Relaxed structures: amorphous Hf93Ba7 oxide

A learned potential made each cell by melting and quenching, and DFT then relaxed it at 0 K.

A cell of the glass, with its volume free (Ba2Hf32O66), relaxed in r2SCAN+rVV10:
100
Lattice="11.0696 0 0 0 11.0696 0 0 0 11.0696" pbc="T T T"
O 4.341 9.043 0.06
Hf 10.585 10.058 0.159
Hf 7.486 8.751 0.528
Hf 2.001 1.335 0.76
Hf 2.379 8.956 0.793
O 10.824 1.179 0.856
O 6.529 10.459 1.034
O 3.35 2.89 1.058
Hf 8.59 4.716 1.094
O 3.516 0.076 1.185
Hf 5.471 3.344 1.427
O 9.073 9.92 1.626
Hf 8.079 0.756 1.678
O 8.911 2.833 1.926
O 0.752 9.947 1.869
O 9.654 5.839 2.196
O 7.578 7.728 2.181
O 0.691 4.065 2.316
O 6.503 1.866 2.416
O 7.072 4.436 2.58
O 4.452 4.63 2.563
O 1.656 1.783 2.661
O 2.797 8.486 2.669
Hf 10.763 2.349 2.838
Hf 2.712 3.688 2.869
O 10.955 7.651 3.445
O 9.014 1.137 3.5
Hf 8.97 8.488 3.481
Ba 4.875 10.685 3.536
Hf 0.02 5.601 3.581
Hf 1.23 9.222 3.672
Hf 7.856 2.999 3.857
O 2.118 5.287 3.99
O 7.584 9.893 4.022
O 9.838 3.95 4.118
Ba 5.783 6.257 4.206
O 3.666 2.453 4.272
O 2.272 10.812 4.354
O 10.212 9.878 4.691
O 0.302 2.013 4.771
O 8.484 7.198 4.914
O 6.644 1.518 4.971
Hf 8.357 0.201 5.271
Hf 2.16 1.419 5.359
O 6.823 4.011 5.416
O 3.601 7.014 5.46
O 0.288 5.482 5.682
O 1.299 8.615 5.667
O 8.964 2.334 5.75
Hf 5.081 2.756 5.838
O 4.411 9.72 5.912
Hf 2.47 5.38 6.045
Hf 10.795 3.535 6.1
O 4.244 4.497 6.071
O 1.754 3.382 6.339
O 3.996 1.174 6.526
Hf 11.005 9.802 6.641
Hf 3.059 8.411 6.66
O 9.623 0.177 6.844
Hf 8.912 6.947 6.837
O 1.237 0.398 6.902
O 9.18 4.865 6.924
O 7.08 10.599 6.854
Hf 7.867 3.289 7.044
O 9.318 8.89 7.391
Hf 5.123 10.752 7.454
O 6.038 2.498 7.733
O 7.262 6.64 7.785
O 2.436 6.707 7.781
O 10.548 3.189 8.196
O 10.413 6.786 8.234
O 4.466 8.843 8.23
O 1.393 9.217 8.209
Hf 8.457 10.585 8.44
O 8.453 1.636 8.483
Hf 1.753 0.172 8.835
O 7.822 4.043 8.926
O 3.752 0.187 9.081
Hf 9.983 4.982 9.154
Hf 1.049 7.184 9.287
O 6.423 11.039 9.271
O 10.526 11.04 9.322
O 4.89 5.659 9.352
Hf 6.831 5.757 9.521
Hf 6.883 2.286 9.679
Hf 4.393 7.522 9.706
O 1.305 1.873 9.887
Hf 10.253 1.987 9.874
O 0.676 5.372 9.873
O 8.76 9.42 10.183
O 6.34 7.569 10.436
O 8.641 6.013 10.516
O 2.651 7.308 10.627
O 1.627 10.548 10.729
O 9.805 3.7 10.784
Hf 4.94 10.947 10.778
O 8.334 1.335 10.868
O 0.39 8.323 10.903
O 5.421 1.833 10.988
O 6.665 4.097 11.055

A cell of the glass, with its volume free (Ba3Hf31O65), relaxed in r2SCAN+rVV10:
99
Lattice="10.8288 0 0 0 10.8288 0 0 0 10.8288" pbc="T T T"
O 3.235 2.85 0.061
O 9.523 1.929 0.248
Hf 4.754 4.382 0.247
Hf 7.959 6.101 0.245
O 6.839 0.793 0.27
O 3.435 8.017 0.341
O 1.01 8.527 0.32
Hf 7.644 2.628 0.391
O 0.922 5.836 0.37
O 5.928 6.067 0.676
Hf 2.49 9.942 0.686
Hf 5.393 8.131 0.808
Hf 9.914 8.514 0.847
O 7.566 8.181 1.08
O 0.693 3.509 1.262
O 8.238 4.419 1.395
O 5.843 3.143 1.547
O 4.698 10.082 1.71
O 2.42 0.93 1.848
O 3.553 4.733 1.812
O 9.407 6.705 1.809
Hf 6.417 0.45 2.211
Hf 2.572 3.039 2.165
Hf 0.068 5.283 2.347
O 10.227 9.584 2.444
O 7.797 1.975 2.487
Ba 10.273 1.311 2.698
O 5.618 7.678 2.793
O 2.145 9.39 2.768
Hf 7.078 3.968 3.049
O 1.011 6.852 3.044
Hf 7.551 7.844 3.149
O 7.35 9.95 3.311
Hf 3.408 0.072 3.456
O 1.416 4.075 3.602
O 7.602 5.919 3.848
Ba 3.541 6.454 3.844
Hf 0.592 8.638 3.827
O 5.343 0.728 3.892
O 3.224 2.138 3.946
O 9.743 4.498 3.903
O 5.431 4.662 3.922
O 9.396 7.86 4.352
O 4.128 9.283 4.71
O 7.43 3.255 4.891
O 10.483 10.15 5.042
O 2.245 0.132 5.177
O 7.111 8.371 5.238
Hf 5.924 10.068 5.225
Hf 8.998 5.962 5.318
O 10.136 1.977 5.381
Hf 0.463 3.967 5.393
O 0.151 5.961 5.462
O 1.711 8.333 5.612
Hf 5.996 4.55 5.822
Hf 8.848 9.226 5.886
O 7.681 0.214 6.028
Hf 3.425 1.937 6.061
O 4.245 3.718 6.067
Hf 0.617 0.596 6.315
Hf 8.343 2.144 6.332
O 1.508 2.486 6.335
O 2.191 5.233 6.277
O 4.692 0.441 6.484
Hf 3.259 9.404 6.644
O 9.441 4.185 6.704
O 7.477 5.833 6.691
O 9.875 7.662 6.825
Hf 1.138 6.917 6.971
O 5.231 8.956 7.001
O 6.754 3.214 7.235
O 5.01 5.89 7.151
O 2.233 0.201 7.64
O 10.184 10.499 7.686
Hf 3.407 4.754 7.781
O 2.929 7.695 7.822
O 7.849 8.808 7.77
Hf 6.248 7.43 7.929
O 3.508 2.723 8.155
Hf 7.983 4.404 8.32
O 8.747 2.021 8.368
O 1.405 5.313 8.669
O 0.685 7.855 8.738
Hf 9.665 8.611 8.687
Ba 6.131 0.057 8.794
O 0.736 2.432 9.102
O 7.276 6.102 9.137
Hf 10.174 0.931 9.543
Hf 2.605 1.461 9.477
O 3.722 5.519 9.7
O 5.827 8.324 9.653
O 6.592 3.722 9.893
O 9.331 4.566 9.872
Hf 2.073 7.005 10.006
Hf 0.415 4.17 10.103
O 9.315 7.295 10.091
O 3.7 10.75 10.06
O 9.434 9.951 10.249
O 1.125 0.29 10.427

A cell of the glass, with its volume free (Ba2Hf32O66), relaxed in r2SCAN+rVV10:
100
Lattice="10.6766 0 0 0 10.6766 0 0 0 10.6766" pbc="T T T"
O 1.423 7.81 0.159
O 4.379 8.012 0.465
O 7.505 1.862 0.571
Hf 6.02 3.305 0.604
O 5.326 5.248 0.67
O 1.323 10.352 0.726
Hf 9.016 3.396 0.828
O 9.402 9.865 0.818
Hf 3.365 1.502 0.867
O 8.966 5.529 0.901
O 6.735 9.869 1.037
Ba 2.398 5.194 1.108
O 9.897 1.573 1.513
Hf 0.218 8.565 1.67
O 3.679 10.264 1.738
O 10.629 4.016 1.943
Hf 8.06 0.454 1.957
O 4.511 2.798 2.005
O 7.36 3.852 2.231
O 0.793 6.706 2.283
O 6.782 7.599 2.345
Hf 5.062 8.727 2.321
O 9.22 7.786 2.388
Hf 6.283 5.716 2.539
O 2.167 1.702 2.556
Hf 9.852 5.808 2.796
O 4.486 6.685 2.838
O 6.684 1.314 3.256
Hf 0.542 2.746 3.415
O 2.257 4.172 3.483
O 0.94 9.083 3.455
O 8.822 10.113 3.618
Hf 2.38 10.523 3.59
O 3.628 8.816 3.841
O 9.123 2.379 3.903
O 5.532 4.438 3.935
O 7.99 5.934 3.922
O 6.258 9.456 3.85
Hf 3.847 2.951 3.951
Hf 8 8.191 3.998
O 3.997 0.887 4.237
Hf 7.182 3.064 4.215
O 0.546 0.872 4.346
O 10.463 4.558 4.516
O 1.809 6.512 4.734
Hf 3.842 6.959 4.757
Hf 5.794 0.381 4.994
O 9.813 7.286 4.969
Hf 9.298 0.696 5.108
O 2.022 2.593 5.189
O 5.411 2.558 5.346
Hf 1.001 8.199 5.418
O 5.744 6.91 5.5
Hf 1.689 4.625 5.588
O 3.701 4.975 5.639
O 2.115 10.042 5.688
O 7.492 1.241 5.789
O 7.479 4.22 5.913
O 7.931 8.95 5.98
Hf 9.13 5.512 6.067
Hf 5.506 4.584 6.446
O 2.987 7.868 6.377
O 5.345 9.724 6.446
O 10.353 10.23 6.416
Hf 1.283 1.133 6.526
O 10.222 2.298 6.624
O 0.335 5.304 6.914
O 3.273 0.936 7.192
Hf 6.379 7.961 7.163
O 0.319 7.866 7.31
Hf 3.517 9.549 7.338
O 8.302 6.895 7.422
O 2.044 3.535 7.546
Hf 9.278 8.942 7.618
O 4.902 3.352 7.841
O 8.933 4.444 7.942
O 5.813 5.973 7.94
Ba 7.507 2.039 8.297
Hf 0.123 3.57 8.26
O 4.806 8.326 8.51
O 7.355 9.259 8.505
O 1.057 1.351 8.592
Hf 3.325 2.314 8.656
O 2.141 8.959 8.71
Hf 1.158 7.02 8.979
O 9.42 10.472 9.036
O 3.001 6.195 9.276
O 0.125 5.322 9.539
Hf 8.63 5.826 9.479
O 9.578 7.778 9.56
Hf 4.945 6.617 9.677
O 3.48 0.344 9.765
O 9.816 2.627 9.805
O 7.499 4.131 10.099
O 7.037 7.079 10.098
O 4.829 2.289 10.152
Hf 10.62 0.751 10.288
Hf 7.921 8.875 10.366
O 2.234 2.722 10.469
Hf 2.894 9.28 10.541

A cell of the glass, with its volume free (Ba2Hf32O66), relaxed in r2SCAN+rVV10:
100
Lattice="10.8484 0 0 0 10.8484 0 0 0 10.8484" pbc="T T T"
O 7.297 5.745 0.235
O 5.413 10.712 0.338
O 5.446 8 0.368
O 9.16 8.687 0.358
Hf 9.157 4.768 0.662
O 0.676 9.754 0.826
Hf 7.463 7.77 0.944
Hf 0.073 7.664 1.042
O 3.069 9.698 1.12
Ba 1.987 4.162 1.185
O 8.392 1.354 1.361
O 5.349 2.842 1.408
Hf 9.489 10.499 1.433
O 3.131 1.568 1.467
Hf 5.858 4.854 1.513
O 10.412 3.608 1.633
O 4.272 6.087 1.761
O 9.194 6.596 1.82
Hf 4.868 9.335 1.796
O 7.187 9.504 2.103
Hf 1.887 0.111 2.304
O 0.095 1.014 2.251
O 1.176 6.78 2.422
O 8.033 4.201 2.614
O 6.7 6.809 2.637
Hf 9.352 2.308 2.724
O 10.163 8.89 2.718
O 4.947 0.054 3.029
Hf 4.439 2.171 3.199
O 3.814 8.261 3.236
O 3.099 3.604 3.408
O 6.708 1.86 3.52
O 8.956 0.208 3.645
O 5.677 4.752 3.641
Hf 8.666 6.015 3.748
O 1.829 9.654 3.851
Hf 6.878 10.696 3.857
O 2.923 0.994 3.961
Hf 5.071 6.775 3.953
Hf 1.937 7.56 4.021
O 10.413 5.49 4.356
O 5.838 8.905 4.446
O 3.196 6.041 4.517
Hf 9.769 9.248 4.6
O 9.261 2.715 4.737
Hf 6.96 3.471 4.679
O 8.415 7.741 4.747
Hf 3.838 10.205 4.833
O 4.939 2.986 5.197
Hf 3.095 4.102 5.372
O 0.434 8.093 5.361
O 8.079 4.968 5.493
O 5.417 0.355 5.554
O 7.928 10.163 5.616
O 1.241 3.644 5.732
O 3.141 8.5 5.782
O 5.652 6.795 5.946
O 10.631 10.615 5.912
Hf 10.279 4.28 5.979
Hf 9.035 1.109 6.145
O 7.23 2.132 6.247
Hf 6.982 8.412 6.203
O 2.804 0.086 6.596
Hf 1.393 9.475 6.652
Hf 5.364 1.84 6.985
O 3.439 5.408 6.96
O 3.408 2.722 7.188
O 9.729 2.659 7.275
Hf 3.995 7.371 7.356
O 5.494 8.925 7.475
O 10.483 5.485 7.596
O 8.435 8.204 7.575
O 1.915 7.781 7.826
O 8.801 0.348 8.03
O 5.809 3.579 8.01
Ba 7.573 5.396 8.267
Hf 2.269 1.368 8.358
O 1.044 10.401 8.426
Hf 4.062 4.336 8.62
O 5.391 0.801 8.738
O 4.985 6.325 8.802
Hf 0.787 6.428 8.907
Hf 9.107 9.4 9.117
Hf 9.653 1.917 9.212
O 0.72 2.211 9.224
O 3.762 8.504 9.348
Hf 5.433 9.699 9.391
O 2.453 5.439 9.496
O 10.821 8.262 9.453
O 3.306 2.726 9.671
O 3.091 0.226 9.794
O 7.243 8.991 9.813
O 8.784 3.56 9.957
Hf 1.919 9.384 10.043
O 9.671 0.192 10.312
O 4.728 4.74 10.622
O 10.599 5.872 10.644
Hf 3.909 6.676 10.616
Hf 4.484 1.599 10.817
O 1.942 7.453 10.834

A cell of the glass, with its volume free (Ba2Hf32O66), relaxed in r2SCAN+rVV10:
100
Lattice="10.7315 0 0 0 10.7315 0 0 0 10.7315" pbc="T T T"
Hf 0.502 8.21 0.253
O 3.886 6.63 0.45
O 9.608 2.305 0.579
O 6.737 6.951 0.739
O 0.96 0.122 0.82
O 3.401 4.142 0.807
Hf 7.822 1.067 0.883
O 3.744 1.652 1.011
O 2.45 8.605 1.001
O 7.887 9.557 0.975
Hf 5.239 5.419 1.542
O 1.245 6.42 1.502
Hf 2.878 10.625 1.481
Hf 5.968 8.911 1.738
O 1.108 2.947 1.791
O 10.074 8.071 2.025
O 7.784 2.91 2.093
O 6.47 0.262 2.267
Hf 3.14 3.024 2.505
O 9.083 0.74 2.573
O 5.186 3.413 2.589
Hf 2.801 7.219 2.631
Hf 9.919 2.704 2.672
O 9.706 4.744 2.684
O 4.881 7.384 2.688
O 4.385 9.859 2.665
Hf 8.795 9.487 2.866
O 3.552 5.277 3.037
O 2.541 1.072 3.13
Hf 10.535 6.404 3.181
O 6.544 5.493 3.347
O 7.214 8.288 3.304
Hf 6.881 3.539 3.719
O 2.176 8.69 3.913
Hf 5.702 0.13 4.097
O 1.506 6.147 4.115
O 10.275 9.898 4.15
O 0.145 1.687 4.188
Hf 6.026 7.105 4.442
O 2.612 3.215 4.537
O 8.725 2.85 4.591
O 7.65 10.434 4.62
O 6.02 2.013 4.772
O 9.722 7.248 4.889
Hf 1.902 1.369 5.02
Hf 9.201 0.815 5.127
Hf 3.058 5.141 5.146
O 3.93 0.472 5.205
O 5.324 9.117 5.19
O 4.14 6.906 5.305
Hf 3.272 9.009 5.581
Hf 0.198 8.838 5.67
O 4.676 4.099 5.901
O 7.831 4.983 5.968
O 6.92 7.546 6.226
O 1.701 10.324 6.182
Hf 4.74 2.109 6.391
O 1.816 7.773 6.399
O 0.284 2.78 6.644
O 9.903 10.322 6.62
Hf 9.118 3.553 6.696
O 8.377 1.615 6.816
Hf 8.66 6.655 6.825
O 2.001 5.051 6.898
O 2.796 1.826 6.991
O 5.946 0.504 7.158
Hf 6.023 9.19 7.201
O 10.132 5.311 7.364
O 10.142 7.978 7.41
O 3.837 9.367 7.637
Hf 0.987 6.656 7.831
Hf 1.718 3.306 7.99
Ba 5.636 5.309 8.029
O 7.72 9.404 8.23
O 5.326 2.661 8.251
Hf 2.26 0.083 8.445
Hf 7.182 1.628 8.492
O 8.062 3.46 8.456
O 5.599 7.816 8.65
Hf 9.777 10.033 8.633
O 7.973 6.584 8.735
O 0.379 0.928 8.853
O 2.761 6.852 8.913
O 3.355 4.28 9.036
O 1.056 9.205 9.089
O 2.562 1.908 9.459
O 8.53 0.609 9.668
O 0.823 3.887 9.73
Hf 3.909 8.355 9.709
O 0.485 6.527 9.857
Hf 7.409 8.141 9.942
O 3.33 10.274 10.041
O 9.465 8.599 10.071
Hf 4.509 2.846 10.223
O 6.309 1.724 10.422
Hf 2.315 5.435 10.401
Ba 8.794 4.804 10.549
O 5.813 4.406 10.637
O 5.579 9.207 10.585
Hf 0.75 1.949 10.714
